Relaxed crystal structures

PdSO4 (C2/c), relaxed in r2SCAN:
{"group": "C2/c", "cell": {"a": 7.475, "b": 6.01, "c": 7.693, "beta": 99.63}, "sites": [["Pd", "4c", 0.25, 0.25, 0], ["S", "4e", 0, 0.0779, 0.25], ["O", "8f", 0.0135, 0.2175, 0.0933], ["O", "8f", 0.1681, -0.0578, 0.2856]]}

Rh2(SO4)3 (R-3), relaxed in r2SCAN:
{"group": "R-3", "cell": {"a": 8.127, "c": 22.193}, "sites": [["Rh", "6c", 0, 0, 0.154], ["Rh", "6c", 0, 0, 0.3568], ["S", "18f", 0.2912, -0.0021, 0.2495], ["O", "18f", 0.1386, -0.0982, 0.2035], ["O", "18f", 0.2149, 0.0023, 0.3091], ["O", "18f", 0.431, 0.1953, 0.2332], ["O", "18f", 0.3862, -0.117, 0.2536]]}

PtSO4 (P42/m), relaxed in r2SCAN:
{"group": "P4_2/m", "cell": {"a": 4.321, "c": 8.829}, "sites": [["Pt", "2c", 0, 0.5, 0], ["S", "2e", 0, 0, 0.25], ["O", "8k", 0.1873, 0.2173, 0.1571]]}

Cu2SO4 (Fddd), relaxed in r2SCAN:
{"group": "Fddd", "origin": 2, "cell": {"a": 4.401, "b": 10.874, "c": 14.708}, "sites": [["Cu", "16g", 0.125, 0.125, 0.4289], ["S", "8a", 0.125, 0.125, 0.125], ["O", "32h", -0.0668, 0.047, 0.1846]]}

PtSO4 (C2/c), relaxed in r2SCAN:
{"group": "C2/c", "cell": {"a": 6.797, "b": 7.105, "c": 7.459, "beta": 108.18}, "sites": [["Pt", "4c", 0.25, 0.25, 0], ["S", "4e", 0, 0.0733, 0.25], ["O", "8f", 0.004, 0.1916, 0.0871], ["O", "8f", 0.1925, -0.0415, 0.3059]]}

RuSO4 (Cmcm), relaxed in r2SCAN:
{"group": "Cmcm", "cell": {"a": 5.174, "b": 8.063, "c": 6.505}, "sites": [["Ru", "4a", 0, 0, 0], ["S", "4c", 0, 0.3517, 0.25], ["O", "8f", 0, 0.2576, 0.0595], ["O", "8g", 0.2357, 0.4649, 0.25]]}

PtSO4 (Pccm), relaxed in r2SCAN:
{"group": "Pccm", "cell": {"a": 4.488, "b": 4.081, "c": 8.817}, "sites": [["Pt", "2a", 0, 0, 0], ["S", "2g", 0, 0.5, 0.25], ["O", "8r", 0.2018, 0.2943, 0.1553]]}

PtSO4 (Im-3m), relaxed in r2SCAN:
{"group": "Im-3m", "cell": {"a": 11.378}, "sites": [["Pt", "12e", 0.3816, 0, 0], ["S", "12d", 0.25, 0, 0.5], ["O", "48j", 0, 0.1786, 0.3901]]}
